Relaxed structures from a DFT study of these cases:
- a single Ru adatom on bare wurtzite ZnO(10-10)
- a 2-atom Ru cluster on bare wurtzite ZnO(10-10)
- a 3-atom Ru cluster on bare wurtzite ZnO(10-10)
- a 4-atom Ru cluster on bare wurtzite ZnO(10-10)
- a 5-atom Ru cluster on bare wurtzite ZnO(10-10)
- a 6-atom Ru cluster on bare wurtzite ZnO(10-10)

They can include metastable forms and reference structures, such as a clean host or a free molecule. Learned potentials proposed many of the starting structures, and made any amorphous part.

A slab (O64Ru4Zn64, net moment 8 μB), relaxed in r2SCAN+rVV10 with the first 64 atoms held:
132
Lattice="12.9027 0 0 0 10.3924 0 0 0 27.8" pbc="T T F"
O 1.607 1.972 2
O 4.833 1.972 2
O 8.059 1.972 2
O 11.284 1.972 2
O 1.607 7.168 2
O 4.833 7.168 2
O 8.059 7.168 2
O 11.284 7.168 2
Zn 1.607 0.163 2.344
Zn 4.833 0.163 2.344
Zn 8.059 0.163 2.344
Zn 11.284 0.163 2.344
Zn 1.607 5.359 2.344
Zn 4.833 5.359 2.344
Zn 8.059 5.359 2.344
Zn 11.284 5.359 2.344
Zn 3.22 2.578 2.815
Zn 6.446 2.578 2.815
Zn 9.671 2.578 2.815
Zn 12.897 2.578 2.815
Zn 3.22 7.774 2.815
Zn 6.446 7.774 2.815
Zn 9.671 7.774 2.815
Zn 12.897 7.774 2.815
O 3.22 4.541 2.964
O 6.446 4.541 2.964
O 9.671 4.541 2.964
O 12.897 4.541 2.964
O 3.22 9.737 2.964
O 6.446 9.737 2.964
O 9.671 9.737 2.964
O 12.897 9.737 2.964
O 3.22 1.941 4.765
O 6.446 1.941 4.765
O 9.671 1.941 4.765
O 12.897 1.941 4.765
O 3.22 7.137 4.765
O 6.446 7.137 4.765
O 9.671 7.137 4.765
O 12.897 7.137 4.765
Zn 3.22 5.179 4.878
Zn 6.446 5.179 4.878
Zn 9.671 5.179 4.878
Zn 12.897 5.179 4.878
Zn 3.22 10.376 4.878
Zn 6.446 10.376 4.878
Zn 9.671 10.376 4.878
Zn 12.897 10.376 4.878
Zn 1.607 2.556 5.675
Zn 4.833 2.556 5.675
Zn 8.059 2.556 5.675
Zn 11.284 2.556 5.675
Zn 1.607 7.752 5.675
Zn 4.833 7.752 5.675
Zn 8.059 7.752 5.675
Zn 11.284 7.752 5.675
O 1.607 4.53 5.758
O 4.833 4.53 5.758
O 8.059 4.53 5.758
O 11.284 4.53 5.758
O 1.607 9.726 5.758
O 4.833 9.726 5.758
O 8.059 9.726 5.758
O 11.284 9.726 5.758
O 1.624 1.919 7.526
O 11.275 1.923 7.527
O 4.836 1.932 7.564
O 8.091 1.937 7.577
Zn 8.047 5.139 7.65
Zn 1.632 5.169 7.623
Zn 11.252 5.164 7.63
O 1.612 7.141 7.562
O 4.83 7.119 7.566
O 8.055 7.124 7.565
O 11.271 7.14 7.562
Zn 1.6 10.351 7.637
Zn 4.834 10.352 7.642
Zn 8.071 10.359 7.646
Zn 11.294 10.356 7.635
Zn 4.819 5.136 7.657
Zn 3.201 2.589 8.444
Zn 12.897 2.642 8.364
Zn 6.443 7.778 8.441
Zn 6.462 2.554 8.453
Zn 9.723 2.581 8.505
O 12.9 4.6 8.498
Zn 3.223 7.739 8.467
Zn 12.891 7.726 8.454
Zn 9.661 7.762 8.46
O 3.2 4.548 8.596
O 6.433 4.518 8.557
O 9.664 4.545 8.56
O 3.212 9.704 8.557
O 6.451 9.739 8.567
O 9.691 9.727 8.578
O 12.898 9.688 8.568
O 0.006 1.97 10.14
O 3.262 1.932 10.314
Zn 12.89 0.068 10.397
O 6.473 1.927 10.382
O 9.736 1.959 10.396
Zn 12.887 5.073 10.436
O 3.186 7.077 10.392
O 6.44 7.124 10.354
O 9.68 7.121 10.379
O 12.893 7.107 10.387
Zn 3.289 10.38 10.437
Zn 9.647 0.017 10.474
Zn 9.699 5.116 10.527
Zn 6.421 5.153 10.501
Zn 6.454 10.353 10.531
Zn 3.112 5.075 10.582
Zn 4.854 2.759 10.973
Zn 8.11 2.753 10.982
Zn 1.593 7.891 11.02
Zn 4.813 7.893 10.985
Zn 8.053 7.924 10.982
Zn 11.284 7.892 11.025
Zn 1.605 2.449 11.233
O 11.305 4.516 11.318
O 4.796 4.568 11.328
O 8.043 4.57 11.31
O 1.637 9.737 11.345
O 4.83 9.709 11.333
O 8.083 9.737 11.337
Zn 11.406 2.592 11.387
O 1.506 4.429 11.435
O 11.288 9.742 11.392
Ru 1.216 0.597 13.004
Ru 11.831 0.642 13.012
Ru 0.292 3.294 13.216
Ru 0.044 1.717 14.902

A slab (O64Ru4Zn64, net moment 2.3 μB), relaxed in PBEsol with the first 64 atoms held:
132
Lattice="12.9027 0 0 0 10.3924 0 0 0 27.8" pbc="T T F"
O 1.607 1.972 2
O 4.833 1.972 2
O 8.059 1.972 2
O 11.284 1.972 2
O 1.607 7.168 2
O 4.833 7.168 2
O 8.059 7.168 2
O 11.284 7.168 2
Zn 1.607 0.163 2.344
Zn 4.833 0.163 2.344
Zn 8.059 0.163 2.344
Zn 11.284 0.163 2.344
Zn 1.607 5.359 2.344
Zn 4.833 5.359 2.344
Zn 8.059 5.359 2.344
Zn 11.284 5.359 2.344
Zn 3.22 2.578 2.815
Zn 6.446 2.578 2.815
Zn 9.671 2.578 2.815
Zn 12.897 2.578 2.815
Zn 3.22 7.774 2.815
Zn 6.446 7.774 2.815
Zn 9.671 7.774 2.815
Zn 12.897 7.774 2.815
O 3.22 4.541 2.964
O 6.446 4.541 2.964
O 9.671 4.541 2.964
O 12.897 4.541 2.964
O 3.22 9.737 2.964
O 6.446 9.737 2.964
O 9.671 9.737 2.964
O 12.897 9.737 2.964
O 3.22 1.941 4.765
O 6.446 1.941 4.765
O 9.671 1.941 4.765
O 12.897 1.941 4.765
O 3.22 7.137 4.765
O 6.446 7.137 4.765
O 9.671 7.137 4.765
O 12.897 7.137 4.765
Zn 3.22 5.179 4.878
Zn 6.446 5.179 4.878
Zn 9.671 5.179 4.878
Zn 12.897 5.179 4.878
Zn 3.22 10.376 4.878
Zn 6.446 10.376 4.878
Zn 9.671 10.376 4.878
Zn 12.897 10.376 4.878
Zn 1.607 2.556 5.675
Zn 4.833 2.556 5.675
Zn 8.059 2.556 5.675
Zn 11.284 2.556 5.675
Zn 1.607 7.752 5.675
Zn 4.833 7.752 5.675
Zn 8.059 7.752 5.675
Zn 11.284 7.752 5.675
O 1.607 4.53 5.758
O 4.833 4.53 5.758
O 8.059 4.53 5.758
O 11.284 4.53 5.758
O 1.607 9.726 5.758
O 4.833 9.726 5.758
O 8.059 9.726 5.758
O 11.284 9.726 5.758
O 1.573 1.915 7.523
O 4.867 1.915 7.523
O 8.073 1.915 7.556
O 11.27 1.915 7.556
Zn 1.591 5.182 7.627
Zn 4.849 5.182 7.627
O 1.612 7.147 7.586
O 4.828 7.147 7.586
O 8.051 7.12 7.585
O 11.292 7.12 7.585
Zn 1.62 10.336 7.64
Zn 4.82 10.336 7.64
Zn 8.055 10.331 7.647
Zn 11.287 10.331 7.647
Zn 8.062 5.142 7.653
Zn 11.28 5.142 7.653
Zn 3.22 2.696 8.201
Zn 6.462 2.601 8.395
Zn 12.88 2.601 8.395
Zn 9.671 2.552 8.465
Zn 3.22 7.724 8.513
Zn 6.444 7.75 8.487
Zn 12.898 7.75 8.487
Zn 9.671 7.767 8.461
O 9.671 4.519 8.596
O 0.015 4.56 8.622
O 3.22 4.629 8.611
O 6.425 4.56 8.622
O 0.016 9.715 8.599
O 3.22 9.69 8.628
O 6.424 9.715 8.599
O 9.671 9.728 8.593
O 3.22 1.96 9.975
O 6.508 1.929 10.276
O 12.835 1.929 10.275
O 9.671 1.913 10.4
O 0.052 7.125 10.45
O 6.388 7.125 10.45
O 9.671 7.107 10.39
Zn 3.22 0.057 10.453
Zn 3.22 5.144 10.543
Zn 9.671 5.146 10.543
O 3.22 7.146 10.513
Zn 9.671 10.339 10.549
Zn 6.514 10.373 10.483
Zn 12.828 10.373 10.483
Zn 0.012 5.145 10.56
Zn 6.428 5.145 10.56
Zn 1.64 2.515 10.91
Zn 4.8 2.516 10.911
Zn 8.068 2.773 10.983
Zn 11.275 2.773 10.983
Zn 8.057 7.918 11.003
Zn 11.286 7.918 11.003
Zn 1.608 8.02 11.091
Zn 4.832 8.02 11.091
O 8.043 4.572 11.398
O 11.3 4.572 11.397
O 8.053 9.726 11.389
O 11.289 9.726 11.389
O 1.629 4.454 11.526
O 4.811 4.454 11.526
O 1.586 9.869 11.525
O 4.854 9.869 11.525
Ru 2.122 1.026 12.946
Ru 4.317 1.026 12.946
Ru 2.127 3.352 13.214
Ru 4.314 3.352 13.214

A slab (O64Ru4Zn64, net moment 2.5 μB), relaxed in rev-vdW-DF2 with the first 64 atoms held:
132
Lattice="12.9027 0 0 0 10.3924 0 0 0 27.8" pbc="T T F"
O 1.607 1.972 2
O 4.833 1.972 2
O 8.059 1.972 2
O 11.284 1.972 2
O 1.607 7.168 2
O 4.833 7.168 2
O 8.059 7.168 2
O 11.284 7.168 2
Zn 1.607 0.163 2.344
Zn 4.833 0.163 2.344
Zn 8.059 0.163 2.344
Zn 11.284 0.163 2.344
Zn 1.607 5.359 2.344
Zn 4.833 5.359 2.344
Zn 8.059 5.359 2.344
Zn 11.284 5.359 2.344
Zn 3.22 2.578 2.815
Zn 6.446 2.578 2.815
Zn 9.671 2.578 2.815
Zn 12.897 2.578 2.815
Zn 3.22 7.774 2.815
Zn 6.446 7.774 2.815
Zn 9.671 7.774 2.815
Zn 12.897 7.774 2.815
O 3.22 4.541 2.964
O 6.446 4.541 2.964
O 9.671 4.541 2.964
O 12.897 4.541 2.964
O 3.22 9.737 2.964
O 6.446 9.737 2.964
O 9.671 9.737 2.964
O 12.897 9.737 2.964
O 3.22 1.941 4.765
O 6.446 1.941 4.765
O 9.671 1.941 4.765
O 12.897 1.941 4.765
O 3.22 7.137 4.765
O 6.446 7.137 4.765
O 9.671 7.137 4.765
O 12.897 7.137 4.765
Zn 3.22 5.179 4.878
Zn 6.446 5.179 4.878
Zn 9.671 5.179 4.878
Zn 12.897 5.179 4.878
Zn 3.22 10.376 4.878
Zn 6.446 10.376 4.878
Zn 9.671 10.376 4.878
Zn 12.897 10.376 4.878
Zn 1.607 2.556 5.675
Zn 4.833 2.556 5.675
Zn 8.059 2.556 5.675
Zn 11.284 2.556 5.675
Zn 1.607 7.752 5.675
Zn 4.833 7.752 5.675
Zn 8.059 7.752 5.675
Zn 11.284 7.752 5.675
O 1.607 4.53 5.758
O 4.833 4.53 5.758
O 8.059 4.53 5.758
O 11.284 4.53 5.758
O 1.607 9.726 5.758
O 4.833 9.726 5.758
O 8.059 9.726 5.758
O 11.284 9.726 5.758
O 1.575 1.918 7.545
O 4.865 1.918 7.545
O 8.074 1.918 7.578
O 11.268 1.918 7.578
O 1.61 7.146 7.606
O 4.83 7.146 7.606
O 8.052 7.123 7.607
O 11.29 7.123 7.607
Zn 8.064 5.134 7.678
Zn 11.279 5.134 7.678
Zn 1.59 5.17 7.654
Zn 4.85 5.17 7.654
Zn 1.615 10.328 7.663
Zn 4.825 10.328 7.663
Zn 8.058 10.323 7.672
Zn 11.285 10.323 7.672
Zn 3.22 2.671 8.284
Zn 9.671 2.538 8.53
Zn 6.463 2.587 8.457
Zn 12.88 2.587 8.457
Zn 6.445 7.736 8.546
Zn 12.898 7.736 8.546
Zn 9.671 7.755 8.524
Zn 3.22 7.709 8.566
O 9.671 4.52 8.655
O 0.014 4.561 8.677
O 3.22 4.623 8.666
O 6.426 4.56 8.677
O 0.013 9.714 8.653
O 3.22 9.687 8.664
O 6.427 9.714 8.653
O 9.671 9.73 8.656
O 3.22 1.948 10.079
O 6.505 1.925 10.351
O 12.837 1.925 10.351
Zn 3.22 0.024 10.508
O 9.671 1.913 10.48
O 0.051 7.124 10.524
O 6.389 7.124 10.524
O 9.671 7.106 10.469
Zn 0.012 5.133 10.637
Zn 3.22 5.136 10.615
Zn 6.428 5.133 10.637
Zn 9.671 5.131 10.622
O 3.22 7.147 10.58
Zn 9.671 10.328 10.633
Zn 6.51 10.357 10.557
Zn 12.833 10.357 10.556
Zn 1.638 2.501 11.044
Zn 4.803 2.501 11.044
Zn 8.062 2.742 11.141
Zn 11.281 2.742 11.141
Zn 8.058 7.893 11.161
Zn 11.285 7.894 11.162
Zn 1.607 7.991 11.244
Zn 4.833 7.991 11.245
O 8.041 4.564 11.513
O 11.302 4.564 11.513
O 8.048 9.725 11.506
O 11.295 9.725 11.506
O 1.634 4.458 11.633
O 4.807 4.458 11.632
O 1.601 9.867 11.625
O 4.839 9.868 11.626
Ru 2.114 1.02 13.109
Ru 4.323 1.019 13.11
Ru 2.115 3.366 13.363
Ru 4.325 3.365 13.363

A slab (O64Ru4Zn64, net moment 3.8 μB), relaxed in PBEsol with the first 64 atoms held:
132
Lattice="12.9027 0 0 0 10.3924 0 0 0 27.8" pbc="T T F"
O 1.607 1.972 2
O 4.833 1.972 2
O 8.059 1.972 2
O 11.284 1.972 2
O 1.607 7.168 2
O 4.833 7.168 2
O 8.059 7.168 2
O 11.284 7.168 2
Zn 1.607 0.163 2.344
Zn 4.833 0.163 2.344
Zn 8.059 0.163 2.344
Zn 11.284 0.163 2.344
Zn 1.607 5.359 2.344
Zn 4.833 5.359 2.344
Zn 8.059 5.359 2.344
Zn 11.284 5.359 2.344
Zn 3.22 2.578 2.815
Zn 6.446 2.578 2.815
Zn 9.671 2.578 2.815
Zn 12.897 2.578 2.815
Zn 3.22 7.774 2.815
Zn 6.446 7.774 2.815
Zn 9.671 7.774 2.815
Zn 12.897 7.774 2.815
O 3.22 4.541 2.964
O 6.446 4.541 2.964
O 9.671 4.541 2.964
O 12.897 4.541 2.964
O 3.22 9.737 2.964
O 6.446 9.737 2.964
O 9.671 9.737 2.964
O 12.897 9.737 2.964
O 3.22 1.941 4.765
O 6.446 1.941 4.765
O 9.671 1.941 4.765
O 12.897 1.941 4.765
O 3.22 7.137 4.765
O 6.446 7.137 4.765
O 9.671 7.137 4.765
O 12.897 7.137 4.765
Zn 3.22 5.179 4.878
Zn 6.446 5.179 4.878
Zn 9.671 5.179 4.878
Zn 12.897 5.179 4.878
Zn 3.22 10.376 4.878
Zn 6.446 10.376 4.878
Zn 9.671 10.376 4.878
Zn 12.897 10.376 4.878
Zn 1.607 2.556 5.675
Zn 4.833 2.556 5.675
Zn 8.059 2.556 5.675
Zn 11.284 2.556 5.675
Zn 1.607 7.752 5.675
Zn 4.833 7.752 5.675
Zn 8.059 7.752 5.675
Zn 11.284 7.752 5.675
O 1.607 4.53 5.758
O 4.833 4.53 5.758
O 8.059 4.53 5.758
O 11.284 4.53 5.758
O 1.607 9.726 5.758
O 4.833 9.726 5.758
O 8.059 9.726 5.758
O 11.284 9.726 5.758
O 1.593 7.12 7.54
O 4.853 7.117 7.53
O 8.065 1.927 7.571
O 11.293 1.922 7.578
O 1.606 1.951 7.574
O 4.84 1.952 7.578
Zn 11.278 5.145 7.642
Zn 1.612 5.153 7.638
Zn 4.821 5.156 7.636
Zn 8.05 5.161 7.644
O 8.018 7.133 7.586
O 11.259 7.119 7.558
Zn 8.075 10.333 7.65
Zn 1.585 10.372 7.619
Zn 4.864 10.367 7.631
Zn 11.301 10.335 7.659
Zn 3.237 7.855 8.334
Zn 12.886 7.802 8.393
Zn 3.222 2.539 8.474
Zn 12.898 2.539 8.485
Zn 6.462 2.572 8.462
Zn 9.676 2.579 8.452
Zn 6.397 7.779 8.52
Zn 9.644 7.751 8.461
O 3.212 9.811 8.534
O 0.004 4.507 8.576
O 3.215 4.504 8.608
O 6.426 4.54 8.594
O 9.664 4.541 8.585
O 6.454 9.745 8.571
O 9.691 9.716 8.578
O 0.026 9.755 8.631
O 3.265 7.188 10.128
O 12.787 7.117 10.263
O 0.06 1.893 10.44
O 3.195 1.94 10.44
O 6.45 1.928 10.39
O 9.68 1.921 10.373
Zn 12.775 5.174 10.448
Zn 3.243 5.281 10.424
O 9.633 7.118 10.399
O 6.364 7.172 10.435
Zn 6.501 5.229 10.474
Zn 9.659 5.153 10.548
Zn 3.233 10.3 10.462
Zn 6.444 10.32 10.527
Zn 9.704 10.349 10.523
Zn 0.113 10.288 10.609
Zn 4.844 2.689 11.021
Zn 8.074 2.749 10.985
Zn 11.306 2.695 10.993
Zn 1.615 2.806 11.039
Zn 1.566 7.628 11.005
Zn 8.006 7.963 10.992
Zn 11.232 7.991 10.965
O 4.825 9.767 11.344
O 8.085 9.774 11.349
O 4.869 4.542 11.44
O 11.266 4.504 11.382
O 1.537 4.647 11.441
O 8.035 4.553 11.381
Zn 4.726 7.868 11.423
O 11.34 9.784 11.374
O 1.729 9.575 11.518
Ru 2.121 6.001 12.94
Ru 4.344 5.858 12.957
Ru 2.683 8.371 13.091
Ru 3.766 7.255 14.67

A slab (O64Ru4Zn64, net moment 6 μB), relaxed in rev-vdW-DF2 with the first 64 atoms held:
132
Lattice="12.9027 0 0 0 10.3924 0 0 0 27.8" pbc="T T F"
O 1.607 1.972 2
O 4.833 1.972 2
O 8.059 1.972 2
O 11.284 1.972 2
O 1.607 7.168 2
O 4.833 7.168 2
O 8.059 7.168 2
O 11.284 7.168 2
Zn 1.607 0.163 2.344
Zn 4.833 0.163 2.344
Zn 8.059 0.163 2.344
Zn 11.284 0.163 2.344
Zn 1.607 5.359 2.344
Zn 4.833 5.359 2.344
Zn 8.059 5.359 2.344
Zn 11.284 5.359 2.344
Zn 3.22 2.578 2.815
Zn 6.446 2.578 2.815
Zn 9.671 2.578 2.815
Zn 12.897 2.578 2.815
Zn 3.22 7.774 2.815
Zn 6.446 7.774 2.815
Zn 9.671 7.774 2.815
Zn 12.897 7.774 2.815
O 3.22 4.541 2.964
O 6.446 4.541 2.964
O 9.671 4.541 2.964
O 12.897 4.541 2.964
O 3.22 9.737 2.964
O 6.446 9.737 2.964
O 9.671 9.737 2.964
O 12.897 9.737 2.964
O 3.22 1.941 4.765
O 6.446 1.941 4.765
O 9.671 1.941 4.765
O 12.897 1.941 4.765
O 3.22 7.137 4.765
O 6.446 7.137 4.765
O 9.671 7.137 4.765
O 12.897 7.137 4.765
Zn 3.22 5.179 4.878
Zn 6.446 5.179 4.878
Zn 9.671 5.179 4.878
Zn 12.897 5.179 4.878
Zn 3.22 10.376 4.878
Zn 6.446 10.376 4.878
Zn 9.671 10.376 4.878
Zn 12.897 10.376 4.878
Zn 1.607 2.556 5.675
Zn 4.833 2.556 5.675
Zn 8.059 2.556 5.675
Zn 11.284 2.556 5.675
Zn 1.607 7.752 5.675
Zn 4.833 7.752 5.675
Zn 8.059 7.752 5.675
Zn 11.284 7.752 5.675
O 1.607 4.53 5.758
O 4.833 4.53 5.758
O 8.059 4.53 5.758
O 11.284 4.53 5.758
O 1.607 9.726 5.758
O 4.833 9.726 5.758
O 8.059 9.726 5.758
O 11.284 9.726 5.758
O 1.603 1.948 7.59
O 4.841 1.948 7.596
O 8.066 1.928 7.59
O 11.291 1.928 7.598
O 1.592 7.125 7.559
O 4.851 7.116 7.551
O 8.02 7.135 7.608
O 11.261 7.124 7.581
Zn 1.586 10.357 7.649
Zn 1.613 5.148 7.662
Zn 4.829 5.144 7.66
Zn 11.278 5.14 7.669
Zn 8.053 5.153 7.673
Zn 8.071 10.323 7.675
Zn 11.295 10.329 7.685
Zn 4.862 10.352 7.658
Zn 3.238 7.827 8.413
Zn 3.221 2.519 8.528
Zn 12.898 2.525 8.541
Zn 6.46 2.556 8.52
Zn 9.674 2.568 8.514
Zn 9.644 7.739 8.526
Zn 12.888 7.793 8.461
O 0.006 4.507 8.629
O 3.217 4.497 8.642
O 6.431 4.535 8.649
O 9.668 4.543 8.648
Zn 6.394 7.756 8.589
O 6.453 9.736 8.622
O 9.687 9.718 8.633
O 3.213 9.8 8.587
O 0.018 9.761 8.681
O 3.254 7.173 10.223
O 12.798 7.116 10.345
O 9.679 1.922 10.449
O 0.052 1.908 10.512
O 3.184 1.92 10.499
O 6.457 1.908 10.453
Zn 12.796 5.162 10.515
Zn 3.273 5.256 10.478
O 9.633 7.118 10.478
O 6.351 7.157 10.514
Zn 3.226 10.263 10.545
Zn 9.662 5.144 10.635
Zn 6.484 5.205 10.56
Zn 6.439 10.286 10.6
Zn 9.693 10.334 10.598
Zn 0.098 10.29 10.689
Zn 8.065 2.72 11.133
Zn 11.297 2.683 11.145
Zn 1.576 7.643 11.137
Zn 7.991 7.926 11.146
Zn 11.241 7.961 11.119
Zn 4.841 2.611 11.162
Zn 1.62 2.772 11.19
O 4.849 4.488 11.519
O 8.033 4.545 11.494
O 11.286 4.514 11.495
O 1.58 4.644 11.541
O 4.822 9.757 11.454
O 8.081 9.758 11.465
O 11.326 9.779 11.487
Zn 4.695 7.843 11.596
O 1.704 9.591 11.601
Ru 4.324 5.786 13.088
Ru 2.03 5.967 13.12
Ru 2.596 8.323 13.319
Ru 3.579 7.073 14.941

A slab (O64Ru5Zn64, net moment 2 μB), relaxed in r2SCAN+rVV10 with the first 64 atoms held:
133
Lattice="12.9027 0 0 0 10.3924 0 0 0 27.8" pbc="T T F"
O 1.607 1.972 2
O 4.833 1.972 2
O 8.059 1.972 2
O 11.284 1.972 2
O 1.607 7.168 2
O 4.833 7.168 2
O 8.059 7.168 2
O 11.284 7.168 2
Zn 1.607 0.163 2.344
Zn 4.833 0.163 2.344
Zn 8.059 0.163 2.344
Zn 11.284 0.163 2.344
Zn 1.607 5.359 2.344
Zn 4.833 5.359 2.344
Zn 8.059 5.359 2.344
Zn 11.284 5.359 2.344
Zn 3.22 2.578 2.815
Zn 6.446 2.578 2.815
Zn 9.671 2.578 2.815
Zn 12.897 2.578 2.815
Zn 3.22 7.774 2.815
Zn 6.446 7.774 2.815
Zn 9.671 7.774 2.815
Zn 12.897 7.774 2.815
O 3.22 4.541 2.964
O 6.446 4.541 2.964
O 9.671 4.541 2.964
O 12.897 4.541 2.964
O 3.22 9.737 2.964
O 6.446 9.737 2.964
O 9.671 9.737 2.964
O 12.897 9.737 2.964
O 3.22 1.941 4.765
O 6.446 1.941 4.765
O 9.671 1.941 4.765
O 12.897 1.941 4.765
O 3.22 7.137 4.765
O 6.446 7.137 4.765
O 9.671 7.137 4.765
O 12.897 7.137 4.765
Zn 3.22 5.179 4.878
Zn 6.446 5.179 4.878
Zn 9.671 5.179 4.878
Zn 12.897 5.179 4.878
Zn 3.22 10.376 4.878
Zn 6.446 10.376 4.878
Zn 9.671 10.376 4.878
Zn 12.897 10.376 4.878
Zn 1.607 2.556 5.675
Zn 4.833 2.556 5.675
Zn 8.059 2.556 5.675
Zn 11.284 2.556 5.675
Zn 1.607 7.752 5.675
Zn 4.833 7.752 5.675
Zn 8.059 7.752 5.675
Zn 11.284 7.752 5.675
O 1.607 4.53 5.758
O 4.833 4.53 5.758
O 8.059 4.53 5.758
O 11.284 4.53 5.758
O 1.607 9.726 5.758
O 4.833 9.726 5.758
O 8.059 9.726 5.758
O 11.284 9.726 5.758
O 1.592 1.938 7.548
O 4.848 1.938 7.549
O 8.042 1.955 7.59
O 11.301 1.955 7.59
Zn 1.573 5.176 7.598
Zn 4.867 5.176 7.598
Zn 8.08 5.172 7.624
Zn 11.262 5.172 7.624
O 1.609 7.137 7.56
O 4.831 7.137 7.56
O 8.036 7.147 7.584
O 11.306 7.147 7.584
Zn 1.597 10.362 7.632
Zn 4.843 10.362 7.632
Zn 8.059 10.365 7.642
Zn 11.284 10.365 7.642
O 3.22 4.5 8.407
Zn 9.671 7.778 8.45
Zn 3.22 2.53 8.455
Zn 0.032 2.551 8.525
Zn 6.408 2.552 8.524
Zn 9.672 2.592 8.454
O 6.463 4.527 8.519
O 12.879 4.527 8.519
Zn 0.038 7.803 8.5
Zn 3.22 7.812 8.474
Zn 6.402 7.803 8.501
O 3.22 9.753 8.506
O 9.671 4.558 8.585
O 9.671 9.741 8.556
O 6.45 9.76 8.56
O 12.893 9.76 8.56
Zn 3.22 5.272 10.159
O 3.22 1.856 10.28
O 3.221 7.168 10.322
O 9.672 1.967 10.383
Zn 6.588 5.232 10.356
Zn 12.753 5.232 10.355
O 9.671 7.134 10.382
O 0.04 7.162 10.403
O 6.399 7.162 10.404
O 0.08 1.941 10.453
O 6.361 1.94 10.452
Zn 9.671 5.162 10.546
Zn 3.22 10.246 10.46
Zn 0.035 10.328 10.515
Zn 6.405 10.328 10.515
Zn 9.671 10.382 10.496
Zn 8.015 2.714 10.995
Zn 11.329 2.714 10.996
O 1.569 4.498 11.012
O 4.87 4.497 11.014
Zn 8.038 7.971 10.963
Zn 11.305 7.972 10.963
O 1.62 9.698 11.336
O 4.82 9.699 11.336
O 8.057 9.782 11.32
O 11.285 9.782 11.32
Zn 1.733 2.431 11.379
Zn 4.708 2.432 11.374
O 8.044 4.539 11.357
O 11.298 4.539 11.357
Zn 1.677 7.798 11.449
Zn 4.763 7.798 11.45
Ru 2.044 4.774 12.826
Ru 4.388 4.773 12.827
Ru 3.216 2.93 13.655
Ru 2.083 6.78 13.794
Ru 4.354 6.779 13.796

A slab (O64Ru5Zn64), relaxed in r2SCAN+rVV10 with the first 64 atoms held:
133
Lattice="12.9027 0 0 0 10.3924 0 0 0 27.8" pbc="T T F"
O 1.607 1.972 2
O 4.833 1.972 2
O 8.059 1.972 2
O 11.284 1.972 2
O 1.607 7.168 2
O 4.833 7.168 2
O 8.059 7.168 2
O 11.284 7.168 2
Zn 1.607 0.163 2.344
Zn 4.833 0.163 2.344
Zn 8.059 0.163 2.344
Zn 11.284 0.163 2.344
Zn 1.607 5.359 2.344
Zn 4.833 5.359 2.344
Zn 8.059 5.359 2.344
Zn 11.284 5.359 2.344
Zn 3.22 2.578 2.815
Zn 6.446 2.578 2.815
Zn 9.671 2.578 2.815
Zn 12.897 2.578 2.815
Zn 3.22 7.774 2.815
Zn 6.446 7.774 2.815
Zn 9.671 7.774 2.815
Zn 12.897 7.774 2.815
O 3.22 4.541 2.964
O 6.446 4.541 2.964
O 9.671 4.541 2.964
O 12.897 4.541 2.964
O 3.22 9.737 2.964
O 6.446 9.737 2.964
O 9.671 9.737 2.964
O 12.897 9.737 2.964
O 3.22 1.941 4.765
O 6.446 1.941 4.765
O 9.671 1.941 4.765
O 12.897 1.941 4.765
O 3.22 7.137 4.765
O 6.446 7.137 4.765
O 9.671 7.137 4.765
O 12.897 7.137 4.765
Zn 3.22 5.179 4.878
Zn 6.446 5.179 4.878
Zn 9.671 5.179 4.878
Zn 12.897 5.179 4.878
Zn 3.22 10.376 4.878
Zn 6.446 10.376 4.878
Zn 9.671 10.376 4.878
Zn 12.897 10.376 4.878
Zn 1.607 2.556 5.675
Zn 4.833 2.556 5.675
Zn 8.059 2.556 5.675
Zn 11.284 2.556 5.675
Zn 1.607 7.752 5.675
Zn 4.833 7.752 5.675
Zn 8.059 7.752 5.675
Zn 11.284 7.752 5.675
O 1.607 4.53 5.758
O 4.833 4.53 5.758
O 8.059 4.53 5.758
O 11.284 4.53 5.758
O 1.607 9.726 5.758
O 4.833 9.726 5.758
O 8.059 9.726 5.758
O 11.284 9.726 5.758
O 4.832 1.94 7.559
O 8.06 1.94 7.56
O 1.626 1.953 7.586
O 11.265 1.953 7.586
Zn 1.581 5.176 7.621
Zn 4.797 5.174 7.595
Zn 8.094 5.174 7.595
Zn 11.31 5.176 7.621
O 4.826 7.139 7.554
O 8.066 7.139 7.554
O 1.63 7.151 7.59
O 11.261 7.151 7.59
Zn 1.61 10.363 7.645
Zn 4.818 10.367 7.633
Zn 8.073 10.367 7.633
Zn 11.281 10.362 7.645
Zn 12.897 2.593 8.444
O 6.446 4.462 8.361
Zn 6.446 7.853 8.416
Zn 6.446 2.495 8.525
Zn 3.262 2.556 8.516
Zn 9.629 2.556 8.517
O 3.197 4.532 8.515
O 9.694 4.532 8.515
Zn 3.264 7.8 8.514
Zn 9.628 7.8 8.514
Zn 12.897 7.779 8.459
O 6.446 9.794 8.534
O 12.897 4.559 8.586
O 12.897 9.741 8.554
O 3.219 9.756 8.569
O 9.672 9.756 8.569
Zn 6.446 5.234 10.096
O 6.446 7.139 10.217
Zn 3.061 5.236 10.349
Zn 9.83 5.235 10.35
O 3.302 1.935 10.432
O 6.446 1.914 10.406
O 9.589 1.935 10.432
O 12.897 1.965 10.367
O 12.897 7.139 10.395
O 3.272 7.169 10.43
O 9.62 7.169 10.431
Zn 3.276 10.321 10.528
Zn 6.446 10.29 10.505
Zn 9.615 10.322 10.528
Zn 12.897 10.382 10.494
Zn 12.897 5.164 10.55
Zn 1.651 2.705 10.978
Zn 11.242 2.705 10.979
O 4.799 4.568 10.994
O 8.091 4.569 10.995
Zn 1.629 7.978 10.984
Zn 11.263 7.979 10.984
O 1.61 9.793 11.322
O 11.28 9.793 11.322
O 1.618 4.528 11.355
O 11.273 4.528 11.356
Zn 4.958 7.765 11.392
Zn 7.934 7.765 11.391
O 4.853 9.658 11.354
O 8.038 9.659 11.355
Zn 4.893 2.443 11.459
Zn 7.998 2.444 11.46
Ru 5.276 4.974 12.786
Ru 7.614 4.975 12.786
Ru 6.443 6.879 13.538
Ru 5.317 3.053 13.95
Ru 7.574 3.054 13.951
